Relaxed surfaces of Sc2GeTc3 (P63/mmc)

Miller indices refer to the conventional cell with roughly a = 5.3 Å, c = 8.3 Å. A slab's termination, or an adsorbate's site, needn't be the most stable one. Unless it was free, the lattice is the bulk crystal's, which may come from another functional.

A (0001) slab with N added as an adsorbate (2 Ge, 1 N, 4 Sc and 6 Tc atoms), relaxed in RPBE with the first 7 atoms held:
13
Lattice="5.2803 0 0 -2.6401 4.5728 0 0 0 22.8923" pbc="T T F"
Ge 0 0 6.253
Sc 0 3.049 6.786
Tc 1.382 0.798 8.349
Tc 3.898 0.798 8.349
Tc 2.64 2.977 8.349
Sc 0 3.049 9.907
Ge 0 0 10.485
Sc 2.64 1.469 11.114
Tc -1.398 3.717 12.602
Tc 1.398 3.717 12.602
Tc 0 1.498 12.773
N 0 3.239 13.996
Sc 2.64 0.834 14.18

A (0001) slab with N added as an adsorbate (2 Ge, 1 N, 4 Sc and 6 Tc atoms), relaxed in RPBE with the first 7 atoms held:
13
Lattice="5.2803 0 0 -2.6401 4.5728 0 0 0 22.8923" pbc="T T F"
Ge 0 0 6.253
Sc 0 3.049 6.786
Tc 1.382 0.798 8.349
Tc 3.898 0.798 8.349
Tc 2.64 2.977 8.349
Sc 0 3.049 9.907
Ge 0 0 10.485
Sc 2.683 1.499 11.076
Tc 0.096 1.568 12.596
Tc 1.33 3.706 12.596
Tc -1.252 3.771 12.711
N 4.923 0.206 14
Sc 3.058 1.283 14.142

A (0001) slab (2 Ge, 4 Sc and 6 Tc atoms), relaxed in RPBE with the first 7 atoms held:
12
Lattice="5.2803 0 0 -2.6401 4.5728 0 0 0 22.8923" pbc="T T F"
Ge 0 0 6.253
Sc 0 3.049 6.786
Tc 1.382 0.798 8.349
Tc 3.898 0.798 8.349
Tc 2.64 2.977 8.349
Sc 0 3.049 9.907
Ge 0 0 10.485
Sc 2.64 1.522 11.043
Tc 0 1.544 12.644
Tc -1.296 3.784 12.643
Tc 1.296 3.784 12.643
Sc 2.64 1.504 14.026

A (0001) slab with O added as an adsorbate (2 Ge, 1 O, 4 Sc and 6 Tc atoms), relaxed in RPBE with the first 7 atoms held:
13
Lattice="5.2803 0 0 -2.6401 4.5728 0 0 0 22.8923" pbc="T T F"
Ge 0 0 6.253
Sc 0 3.049 6.786
Tc 1.382 0.798 8.349
Tc 3.898 0.798 8.349
Tc 2.64 2.977 8.349
Sc 0 3.049 9.907
Ge 0 0 10.485
Sc 2.674 1.527 11.028
Tc -1.166 3.788 12.552
Tc 1.309 3.764 12.649
Tc 0.11 1.524 12.659
Sc 2.788 1.527 14.079
O 4.399 0.466 14.248

A (0001) slab with O added as an adsorbate (2 Ge, 1 O, 4 Sc and 6 Tc atoms), relaxed in RPBE with the first 7 atoms held:
13
Lattice="5.2803 0 0 -2.6401 4.5728 0 0 0 22.8923" pbc="T T F"
Ge 0 0 6.253
Sc 0 3.049 6.786
Tc 1.382 0.798 8.349
Tc 3.898 0.798 8.349
Tc 2.64 2.977 8.349
Sc 0 3.049 9.907
Ge 0 0 10.485
Sc 2.621 1.535 11.089
Tc -0.141 1.497 12.607
Tc 1.273 3.947 12.607
Tc -1.359 3.833 12.751
O 0.21 2.927 14.049
Sc 2.104 1.834 14.105

A (0001) slab with O added as an adsorbate (2 Ge, 1 O, 4 Sc and 6 Tc atoms), relaxed in RPBE with the first 7 atoms held:
13
Lattice="5.2803 0 0 -2.6401 4.5728 0 0 0 22.8923" pbc="T T F"
Ge 0 0 6.253
Sc 0 3.049 6.786
Tc 1.382 0.798 8.349
Tc 3.898 0.798 8.349
Tc 2.64 2.977 8.349
Sc 0 3.049 9.907
Ge 0 0 10.485
Sc 2.64 1.524 11.054
Tc 0 1.593 12.634
Tc -1.261 3.776 12.634
Tc 1.261 3.776 12.634
O 0 0 14.021
Sc 2.64 1.524 14.029
